Relaxed surfaces of Zr5Pt3C (P63/mcm)

Miller indices refer to the conventional cell with roughly a = 8.2 Å, c = 5.4 Å. A slab's termination, or an adsorbate's site, needn't be the most stable one. Unless it was free, the lattice is the bulk crystal's, which may come from another functional.

A (11-22) slab (10 C, 30 Pt and 50 Zr atoms), relaxed in r2SCAN:
90
Lattice="9.8699 0 0 0 14.1684 0 0 0 25.5957" pbc="T T F"
Pt 6.682 0 7.862
Zr 1.491 1.614 7.883
Zr 1.491 12.555 7.883
C 2.96 0 8.113
Zr 7.849 2.509 8.103
Zr 2.885 4.803 8.123
Zr 2.885 9.365 8.123
Zr 7.849 11.659 8.103
Pt 5.663 4.233 8.219
Pt 5.663 9.936 8.219
Zr 0.138 7.084 8.345
Zr 5.757 7.084 8.299
C 7.835 7.084 8.385
Pt 9.314 0 8.608
Pt 0.289 4.125 8.574
Pt 0.289 10.043 8.574
Zr 4.604 1.553 8.844
Zr 4.604 12.615 8.844
Pt 3.16 7.084 9.584
Zr 7.992 5.398 9.907
Zr 7.992 8.771 9.907
Pt 2.435 2.909 10.092
Pt 2.435 11.259 10.092
Zr 2.317 0 10.54
C 4.588 0 10.501
Zr 9.535 2.154 10.486
Zr 4.527 4.718 10.549
C 9.542 7.084 10.499
Zr 4.527 9.45 10.549
Zr 9.535 12.015 10.486
Zr 6.909 0 10.613
Pt 6.819 2.855 10.68
Pt 6.819 11.313 10.68
Zr 1.234 5.476 11.101
Zr 1.234 8.693 11.101
Pt 5.951 7.084 11.253
Pt 9.803 0 12.239
Zr 4.648 1.638 12.192
Zr 4.648 12.531 12.192
Pt 8.931 4.167 12.514
Pt 8.931 10.002 12.514
Zr 8.794 7.084 12.653
C 6.18 0 12.798
Zr 1.245 2.519 12.798
Zr 6.18 4.709 12.798
C 1.245 7.084 12.798
Zr 6.18 9.459 12.798
Zr 1.245 11.65 12.798
Zr 3.567 7.084 12.943
Pt 3.429 4.167 13.081
Pt 3.429 10.002 13.081
Pt 2.557 0 13.357
Zr 7.713 1.638 13.403
Zr 7.713 12.531 13.403
Pt 6.409 7.084 14.343
Zr 1.256 5.476 14.494
Zr 1.256 8.693 14.494
Pt 5.542 2.855 14.916
Pt 5.542 11.313 14.916
Zr 5.452 0 14.983
Zr 7.834 4.718 15.046
Zr 7.834 9.45 15.046
Zr 0.174 0 15.056
C 7.773 0 15.094
Zr 2.826 2.154 15.11
C 2.819 7.084 15.097
Zr 2.826 12.015 15.11
Pt 0.056 2.909 15.504
Pt 0.056 11.259 15.504
Zr 4.369 5.398 15.689
Zr 4.369 8.771 15.689
Pt 9.201 7.084 16.012
Zr 7.757 1.553 16.752
Zr 7.757 12.615 16.752
Pt 3.047 0 16.988
Pt 2.202 4.125 17.021
Pt 2.202 10.043 17.021
C 4.525 7.084 17.211
Zr 2.353 7.084 17.251
Zr 6.604 7.084 17.297
Pt 6.697 4.233 17.377
Pt 6.697 9.936 17.377
C 9.4 0 17.483
Zr 4.511 2.509 17.493
Zr 9.476 4.803 17.472
Zr 9.476 9.365 17.472
Zr 4.511 11.659 17.493
Pt 5.678 0 17.734
Zr 1 1.614 17.713
Zr 1 12.555 17.713

A (0001) slab (4 C, 12 Pt and 20 Zr atoms), relaxed in r2SCAN with the first 18 atoms held:
36
Lattice="8.1801 0 0 -4.0901 7.0842 0 0 0 24.6646" pbc="T T F"
Zr 1.874 0 10.261
Pt 4.847 0 10.261
Zr -0.937 1.623 10.261
Pt 1.667 2.887 10.261
Pt -2.424 4.198 10.261
Zr 3.153 5.461 10.261
C 0 0 11.642
Zr 4.09 2.361 11.642
Zr 0 4.723 11.642
Pt 3.333 0 13.023
Zr 6.306 0 13.023
Zr 0.937 1.623 13.023
Pt -1.667 2.887 13.023
Pt 2.424 4.198 13.023
Zr -3.153 5.461 13.023
C 0 0 14.403
Zr 4.09 2.361 14.403
Zr 0 4.723 14.403
Zr 6.243 0 7.628
Zr 0.969 1.678 7.628
Zr -3.121 5.407 7.628
Pt 3.193 0 7.769
Pt -1.596 2.765 7.769
Pt 2.494 4.319 7.769
C 0 0 8.746
Zr 4.09 2.361 8.717
Zr 0 4.723 8.717
Zr 2.035 0 15.606
Zr -1.018 1.762 15.606
Zr 3.073 5.322 15.606
Pt 4.793 0 15.904
Pt 1.693 2.933 15.904
Pt -2.397 4.151 15.904
C 0 0 16.027
Zr 4.09 2.361 17.155
Zr 0 4.723 17.155

A (10-11) slab (12 C, 36 Pt and 60 Zr atoms), relaxed in r2SCAN:
108
Lattice="8.1801 0 0 0 17.965 0 0 0 28.0665" pbc="T T F"
Pt 3.394 2.294 7.832
Zr 6.218 2.538 7.884
Zr 3.982 17.569 7.889
Zr 8.117 8.505 7.974
Pt 5.638 15.523 8.242
Pt 1.684 6.573 8.276
C 8.137 3.238 8.518
Zr 0.983 1.312 8.699
C 4.243 12.211 8.723
Zr 3.246 14.136 8.737
Zr 7.414 5.362 8.783
Zr 4.867 10.224 8.762
Pt 6.556 0.108 8.979
Zr 4.267 6.804 9.078
Zr 0.084 15.793 9.157
Pt 2.449 9.113 9.374
Zr 1.949 4.211 9.644
Pt 4.909 4.234 9.63
Zr 5.96 13.204 9.733
Zr 0.048 10.564 9.866
Pt 0.758 13.282 9.861
Pt 6.476 8.224 10.005
Pt 2.376 17.145 9.997
Zr 4.273 1.352 10.158
Zr 3.076 11.867 10.745
Zr 7.259 2.945 10.846
C 0.027 5.036 10.764
C 4.066 14.007 10.805
Zr 0.961 7.227 10.908
Zr 4.975 16.114 10.861
Pt 1.655 1.85 11.372
Pt 5.746 10.786 11.373
Zr 8.008 17.678 11.373
Pt 3.37 5.828 11.602
Zr 4.047 8.473 11.565
Zr 6.328 5.939 11.804
Zr 2.172 14.926 11.838
Pt 7.415 14.967 11.807
Zr 4.017 3.184 12.208
Pt 1.646 9.895 12.221
Zr 8.075 12.124 12.213
Pt 5.785 1.009 12.48
Zr 0.967 4.68 12.854
C 8.173 6.794 12.926
Zr 4.996 13.628 12.867
C 4.061 15.757 12.947
Zr 7.224 8.918 13.026
Zr 3.133 17.878 13.063
Pt 6.495 3.631 13.601
Pt 2.374 12.607 13.609
Zr 4.085 10.364 13.691
Zr 0.079 1.252 13.786
Pt 0.744 16.528 13.878
Zr 5.934 16.584 13.994
Zr 1.844 7.678 14.072
Pt 4.834 7.734 14.188
Zr 4.169 5.045 14.281
Zr 8.176 13.898 14.375
Pt 2.405 2.666 14.465
Pt 6.464 11.655 14.458
Zr 7.223 6.384 15.003
Zr 3.134 15.343 15.041
C 8.151 8.505 15.12
C 4.082 17.468 15.14
Zr 5.057 1.617 15.212
Zr 0.906 10.634 15.2
Pt 1.694 5.288 15.587
Pt 5.736 14.367 15.845
Zr 8.107 3.113 15.859
Zr 3.985 12.138 15.854
Zr 6.262 9.336 16.229
Zr 2.238 0.358 16.262
Pt 3.325 9.294 16.26
Pt 7.46 0.469 16.464
Zr 8.137 15.789 16.502
Pt 5.745 4.447 16.694
Zr 3.918 6.584 16.693
Pt 1.656 13.475 16.694
Zr 3.169 3.352 17.221
Zr 0.885 8.148 17.206
Zr 5.051 17.035 17.158
C 4.117 1.26 17.302
C 8.156 10.255 17.262
Zr 7.166 12.394 17.321
Zr 0.183 4.945 17.908
Pt 6.466 7.117 18.069
Pt 2.386 16.038 18.062
Pt 4.848 10.98 18.205
Zr 4.138 13.698 18.201
Zr 1.87 11.058 18.333
Pt 0.819 2.063 18.436
Zr 6.039 2.086 18.423
Pt 6.539 15.149 18.693
Zr 4.174 8.469 18.91
Zr 0.177 17.458 18.989
Pt 2.466 6.188 19.088
Zr 3.324 0.935 19.283
Zr 7.336 10.126 19.33
C 0.153 12.051 19.343
Zr 0.777 14.037 19.305
Zr 5.073 4.985 19.368
C 4.047 3.059 19.549
Pt 1.548 8.739 19.824
Pt 5.774 17.689 19.79
Zr 4.027 15.756 20.093
Zr 2.128 3.758 20.182
Pt 7.484 4.003 20.234
Zr 8.073 6.693 20.178

A (10-10) slab (4 C, 12 Pt and 20 Zr atoms), relaxed in r2SCAN:
36
Lattice="5.5226 0 0 0 8.1801 0 0 0 27.8573" pbc="T T F"
Pt 1.381 2.396 7.745
Pt 4.142 5.784 7.745
Zr 0 0 8.026
Zr 2.761 0 8.026
Zr 4.142 3.179 8.849
Zr 1.381 5.001 8.849
Pt 4.142 0.765 10.354
Zr 1.381 2.193 10.389
C 0 4.09 10.399
C 2.761 4.09 10.399
Zr 4.142 5.987 10.389
Pt 1.381 7.415 10.354
Zr 4.142 3.152 12.029
Zr 1.381 5.028 12.029
Zr 0 0 12.722
Zr 2.761 0 12.722
Pt 1.381 2.412 13.277
Pt 4.142 5.769 13.277
Pt 4.142 1.678 14.58
Pt 1.381 6.502 14.58
Zr 0 4.09 15.135
Zr 2.761 4.09 15.135
Zr 1.381 0.938 15.828
Zr 4.142 7.242 15.828
C 0 0 17.458
C 2.761 0 17.458
Zr 4.142 1.897 17.468
Pt 1.381 3.325 17.503
Pt 4.142 4.855 17.503
Zr 1.381 6.283 17.468
Zr 1.381 0.911 19.008
Zr 4.142 7.269 19.008
Zr 0 4.09 19.831
Zr 2.761 4.09 19.831
Pt 4.142 1.694 20.113
Pt 1.381 6.486 20.113

A (11-21) slab (8 C, 24 Pt and 40 Zr atoms), relaxed in r2SCAN with the first 26 atoms held:
72
Lattice="9.8699 0 0 -0.2997 9.8653 0 0 0 27.2568" pbc="T T F"
Zr 9.274 9.561 11.815
Pt 7.416 1.616 11.981
Pt 1.391 7.462 11.981
Pt 1.854 1.911 12.286
Zr 4.635 1.387 12.499
Zr 1.245 4.675 12.499
C 7.725 7.964 12.499
Pt 4.027 4.151 12.712
Pt 8.334 4.446 13.017
Pt 4.19 8.465 13.017
Zr 6.176 6.367 13.183
Zr 6.18 2.979 14.142
Zr 2.79 6.268 14.142
Zr 9.274 7.23 14.074
Zr 6.945 9.49 14.074
C 9.27 9.556 14.142
Zr 9.566 2.018 14.211
Zr 1.726 9.623 14.211
Zr 2.794 2.881 15.102
Pt 4.78 0.782 15.268
Pt 0.637 4.802 15.268
Pt 4.944 5.097 15.572
C 1.245 1.284 15.786
Zr 7.725 4.572 15.786
Zr 4.336 7.861 15.786
Pt 7.117 7.336 15.999
C 3.073 3.167 7.517
Zr 9.323 6.054 7.717
Zr 5.768 9.502 7.717
Zr 3.199 0.976 7.797
Zr 0.879 3.227 7.797
Zr 5.392 3.258 7.79
Zr 3.093 5.488 7.79
Pt 7.996 4.003 8.53
Pt 3.758 8.114 8.53
Zr 6.136 6.325 8.686
Pt 8.056 8.305 8.714
Zr 8.211 1.179 9.089
Zr 0.929 8.243 9.089
C 4.618 4.761 9.223
Pt 1.113 1.147 9.533
Pt 5.395 1.32 9.728
Pt 1.155 5.433 9.728
Zr 3.129 3.226 10.08
Zr 9.454 3.14 10.819
Zr 6.229 4.03 10.843
Zr 3.839 6.349 10.843
Zr 2.851 9.545 10.819
C 6.173 6.363 10.88
Zr 8.534 6.477 10.965
Zr 6.215 8.727 10.965
Pt 7.608 1.732 16.407
Pt 1.5 7.657 16.407
Zr 9.278 9.564 16.459
Zr 2.805 0.567 17.328
Zr 0.481 2.821 17.328
C 2.822 2.909 17.389
Zr 5.197 2.91 17.54
Zr 2.751 5.283 17.54
Zr 9.215 6.301 17.522
Zr 6.019 9.402 17.522
Pt 7.86 3.99 18.395
Zr 5.806 5.985 18.377
Pt 3.749 7.978 18.395
Pt 8.281 8.537 18.834
C 4.389 4.525 18.926
Pt 0.707 0.729 19.128
Zr 7.9 1.405 19.171
Zr 1.164 7.939 19.171
Pt 4.857 0.85 19.291
Pt 0.702 4.881 19.291
Zr 2.904 2.993 19.527

A (11-20) slab (6 C, 18 Pt and 30 Zr atoms), relaxed in r2SCAN:
54
Lattice="5.5226 0 0 0 14.1684 0 0 0 26.9281" pbc="T T F"
Zr 4.142 0 7.707
Pt 4.142 2.752 7.981
Pt 4.142 11.417 7.981
Zr 1.381 1.596 8.591
Zr 1.381 12.573 8.591
Pt 4.142 7.084 8.838
C 0.01 0 9.414
C 2.752 0 9.414
Zr 0.005 4.767 9.361
Zr 2.756 4.767 9.361
Zr 0.005 9.401 9.361
Zr 2.756 9.401 9.361
Pt 1.381 7.084 10.11
Zr 4.142 1.662 10.381
Zr 4.142 12.507 10.381
Pt 1.381 2.922 11.023
Pt 1.381 11.247 11.023
Zr 1.381 0 11.334
Zr 4.142 7.084 11.604
Pt 4.142 4.222 11.754
Pt 4.142 9.946 11.754
Zr 1.381 5.482 12.501
Zr 1.381 8.686 12.501
Pt 4.142 0 12.729
Zr 0 2.417 13.464
Zr 2.761 2.417 13.464
C 0 7.084 13.464
C 2.761 7.084 13.464
Zr 0 11.752 13.464
Zr 2.761 11.752 13.464
Pt 1.381 0 14.199
Zr 4.142 5.482 14.428
Zr 4.142 8.686 14.428
Pt 1.381 4.222 15.174
Pt 1.381 9.946 15.174
Zr 1.381 7.084 15.324
Zr 4.142 0 15.594
Pt 4.142 2.922 15.905
Pt 4.142 11.247 15.905
Zr 1.381 1.662 16.547
Zr 1.381 12.507 16.547
Pt 4.142 7.084 16.818
C 2.771 0 17.514
C 5.513 0 17.514
Zr 2.767 4.767 17.567
Zr 5.517 4.767 17.567
Zr 2.767 9.401 17.567
Zr 5.517 9.401 17.567
Pt 1.381 7.084 18.09
Zr 4.142 1.596 18.337
Zr 4.142 12.573 18.337
Pt 1.381 2.752 18.947
Pt 1.381 11.417 18.947
Zr 1.381 0 19.222

A (21-32) slab (12 C, 36 Pt and 60 Zr atoms), relaxed in r2SCAN:
108
Lattice="9.8699 0 0 3.6895 16.8685 0 0 0 25.8928" pbc="T T F"
Zr 2.161 0.429 7.5
Zr 3.871 8.345 7.511
Pt 1.665 3.255 7.822
Zr 7.09 9.939 7.841
Pt 12.917 16.769 7.758
Zr 3.95 5.014 7.858
C 7.174 12.142 8.011
Pt 4.717 0.008 8.24
C 5.423 3.495 8.289
Zr 9.418 12.095 8.296
Pt 6.033 7.253 8.445
Zr 4.849 12.285 8.38
Zr 6.811 1.933 8.615
Zr 8.832 6.764 8.559
Pt 11.482 7.617 8.71
Zr 10.764 15.339 8.657
Zr 7.131 14.379 8.79
Pt 8.84 4.034 8.899
Pt 9.431 9.493 9.158
Zr 10.179 1.653 9.431
Zr 2.331 10.182 9.438
Pt 11.9 12.959 9.447
Pt 5.026 9.774 9.517
Zr 3.747 2.569 9.554
Zr 3.979 15.124 9.787
Zr 6.171 4.88 9.926
C 3.774 4.879 10.012
Zr 1.451 5.014 10.071
C 5.565 13.395 10.086
Pt 2.444 0.032 10.166
Pt 9.228 13.717 10.437
Zr 3.775 7.137 10.499
Zr 7.08 11.707 10.535
Pt 7.943 0.278 10.689
Zr 7.357 8.341 10.668
Zr 8.941 16.46 10.825
Pt 8.535 5.887 11.25
Zr 10.303 11.228 11.309
Zr 8.643 2.972 11.382
Pt 5.86 2.339 11.515
Zr 3.935 12.402 11.522
Zr 10.568 7.842 11.586
Pt 1.519 2.659 11.803
C 2.197 6.193 11.917
C 3.975 14.65 12.034
Zr 6.271 14.584 12.006
Zr 11.515 14.688 12.103
Pt 2.696 9.82 12.227
Zr 3.754 4.469 12.283
Pt 5.792 6.596 12.404
Zr 5.385 9.322 12.514
Zr 0.267 0.061 12.571
Zr 3.628 0.962 12.635
Pt 8.201 10.081 12.676
Pt 6.258 12.015 13.217
Zr 7.141 4.265 13.258
Zr 10.502 5.167 13.322
Zr 9.073 12.774 13.379
Pt 8.666 15.5 13.489
Zr 7.015 0.759 13.61
Pt 11.762 12.276 13.666
Zr 2.943 7.408 13.79
C 10.484 7.446 13.858
Zr 8.187 7.512 13.887
C 12.262 15.903 13.976
Pt 9.25 2.569 14.089
Zr 3.89 14.254 14.307
Pt 4.909 2.889 14.378
Zr 10.523 9.694 14.371
Zr 2.126 2.255 14.511
Zr 4.156 10.868 14.584
Pt 5.924 16.209 14.643
Zr 5.517 5.636 15.068
Pt 2.826 4.949 15.204
Zr 7.102 13.755 15.225
Zr 7.378 10.389 15.358
Zr 10.684 14.959 15.394
Pt 5.23 8.379 15.456
Pt 8.324 5.195 15.727
Zr 9.318 0.213 15.821
C 8.893 8.701 15.807
C 6.995 0.348 15.881
Zr 4.598 0.348 15.966
Zr 10.48 6.972 16.106
Zr 7.022 2.659 16.339
Pt 2.558 9.137 16.446
Pt 9.433 12.322 16.376
Zr 10.459 3.575 16.461
Zr 12.128 11.914 16.454
Pt 5.027 12.603 16.735
Pt 1.929 1.193 16.994
Zr 7.327 7.717 17.103
Zr 3.695 6.757 17.236
Pt 12.846 14.479 17.182
Zr 3.958 3.295 17.277
Zr 5.627 15.332 17.334
Pt 8.425 14.843 17.448
Zr 9.609 9.811 17.512
C 5.346 1.733 17.604
Zr 5.041 10.001 17.597
Pt 6.051 5.22 17.652
C 7.285 9.954 17.882
Zr 6.819 0.214 18.035
Pt 9.104 1.972 18.07
Pt 1.541 5.327 18.135
Zr 7.369 12.157 18.052
Zr 8.608 4.799 18.392
Zr 10.587 13.751 18.382

A (10-12) slab (10 C, 30 Pt and 50 Zr atoms), relaxed in r2SCAN:
90
Lattice="8.1801 0 0 0 15.2067 0 0 0 27.8639" pbc="T T F"
C 0.062 0.024 7.698
Pt 2.627 10.638 8.047
Pt 1.52 3.255 8.11
Zr 7.295 1.815 8.162
Zr 8.074 5.409 8.311
Zr 4.053 12.938 8.27
Zr 5.071 9.546 8.416
Zr 1.85 0.453 8.772
Pt 4.824 0.44 8.919
Zr 2.137 8.099 9.021
Pt 7.39 8.059 8.983
Zr 0.082 10.671 9.03
Zr 4.123 3.059 9.067
Zr 7.302 14.161 9.288
Pt 2.474 5.425 9.579
Zr 5.08 6.527 9.665
Pt 5.82 11.712 9.93
Pt 1.729 13.039 9.925
C 4.098 8.524 10.036
C 8.155 0.979 10.119
Pt 6.472 4.191 10.188
Zr 0.883 2.972 10.747
Zr 3.138 10.667 10.808
Zr 4.199 13.908 10.897
Zr 0.144 6.29 10.983
Zr 6.291 1.513 11.322
Pt 3.333 1.577 11.321
Pt 0.737 9.137 11.311
Zr 5.999 9.125 11.413
Zr 3.93 4.259 11.725
Zr 8.069 11.846 11.684
Zr 0.943 15.198 11.919
Zr 3.142 7.632 12.032
Pt 5.752 6.361 12.374
Pt 6.499 14.025 12.486
C 4.088 9.615 12.624
C 8.153 2.008 12.652
Pt 2.414 12.778 12.871
Pt 1.663 5.229 13.062
Zr 7.213 4.006 13.361
Zr 5.001 11.621 13.373
Zr 4.11 15.051 13.449
Zr 8.155 7.436 13.495
Zr 1.837 2.507 13.932
Pt 4.813 2.507 13.932
Zr 2.159 10.11 13.932
Pt 7.423 10.11 13.932
Zr 4.11 5.17 14.415
Zr 8.155 12.785 14.369
Zr 7.213 1.008 14.503
Zr 5.001 8.6 14.491
Pt 1.663 14.991 14.802
Pt 2.414 7.443 14.993
C 8.153 3.006 15.212
C 4.088 10.606 15.24
Pt 6.499 6.196 15.378
Pt 5.752 13.859 15.49
Zr 3.142 12.589 15.832
Zr 0.943 5.023 15.945
Zr 3.93 0.755 16.139
Zr 8.069 8.375 16.18
Pt 3.333 3.437 16.543
Zr 6.291 3.501 16.542
Zr 5.999 11.096 16.451
Pt 0.737 11.084 16.553
Zr 0.144 13.931 16.881
Zr 4.199 6.313 16.967
Zr 0.883 2.042 17.117
Zr 3.138 9.554 17.056
Pt 6.472 0.823 17.676
C 8.155 4.035 17.745
C 4.098 11.697 17.828
Pt 1.729 7.182 17.939
Pt 5.82 8.509 17.934
Zr 5.08 13.694 18.199
Pt 2.474 14.796 18.285
Zr 7.302 6.06 18.576
Zr 4.123 1.955 18.797
Zr 0.082 9.55 18.834
Zr 2.137 12.121 18.843
Pt 4.824 4.574 18.945
Pt 7.39 12.162 18.881
Zr 1.85 4.561 19.091
Zr 5.071 10.675 19.448
Zr 4.053 7.283 19.594
Zr 8.074 14.812 19.553
Zr 7.295 3.199 19.702
Pt 1.52 1.759 19.754
Pt 2.627 9.583 19.817
C 0.062 4.99 20.166

A (20-21) slab (8 C, 24 Pt and 40 Zr atoms), relaxed in r2SCAN with the first 27 atoms held:
72
Lattice="8.1801 0 0 4.0901 13.1219 0 0 0 26.7326" pbc="T T F"
Zr 1.874 5.811 11.227
Pt 4.847 5.811 11.227
Zr 9.117 9.011 11.352
Zr 4.09 10.572 11.475
Pt 9.847 12.018 11.779
C 8.18 6.973 11.972
Pt 6.514 1.928 12.166
Zr 4.09 3.374 12.469
Zr 7.243 4.935 12.593
Pt 3.333 8.135 12.718
Zr 6.306 8.135 12.718
Zr 7.243 11.336 12.842
Zr 4.09 12.896 12.966
Pt 2.424 1.22 13.27
C 8.18 9.297 13.463
Pt 1.667 4.252 13.657
Zr 4.09 5.698 13.96
Zr 9.117 7.259 14.084
Pt 4.847 10.459 14.208
Zr 10.054 10.459 14.208
Zr 5.027 0.538 14.333
Zr 8.18 2.099 14.457
Pt 5.757 3.545 14.76
C 8.18 11.622 14.954
Pt 6.514 6.577 15.147
Zr 4.09 8.022 15.451
Zr 7.243 9.583 15.575
Pt 5.792 7.901 7.967
Zr 8.428 9.057 8.158
Zr 1.969 1.489 8.298
Zr 4.968 10.642 8.257
Zr 4.195 5.622 8.408
Pt 4.886 1.26 8.516
Zr 8.949 4.39 8.532
C 5.488 12.626 8.689
C 8.194 2.289 8.831
Pt 9.99 6.988 8.757
Zr 8.019 11.837 9.213
Pt 10.568 10.515 9.256
Zr 7.354 0.241 9.475
Zr 6.31 3.391 9.822
Pt 3.305 3.526 9.751
Zr 7.211 6.686 9.952
Zr 3.959 8.149 9.956
Pt 6.566 9.675 10.234
C 8.146 4.607 10.498
Pt 5.802 12.855 10.786
Zr 4.156 0.972 11.009
Zr 0.979 2.593 11.16
Zr 3.145 2.842 15.718
Zr 6.287 12.777 15.693
Zr 8.239 4.492 15.879
Pt 11.537 12.865 15.89
C 4.125 0.866 16.434
Pt 2.416 6.023 16.581
Pt 9.739 8.841 16.651
Zr 4.189 10.435 16.982
Zr 9.143 11.899 16.979
Zr 6.006 2.031 17.113
Pt 0.814 1.962 17.259
Zr 5.083 5.127 17.27
Zr 8.03 6.808 17.588
Pt 5.697 8.185 17.749
C 4.093 3.235 18.04
Pt 6.37 11.593 18.172
Zr 3.291 1.112 18.382
Zr 2.144 4.097 18.419
Pt 7.439 4.222 18.389
Zr 3.088 7.805 18.539
Zr 12.183 12.94 18.585
Zr 7.955 9.575 18.804
Pt 10.574 10.543 18.963
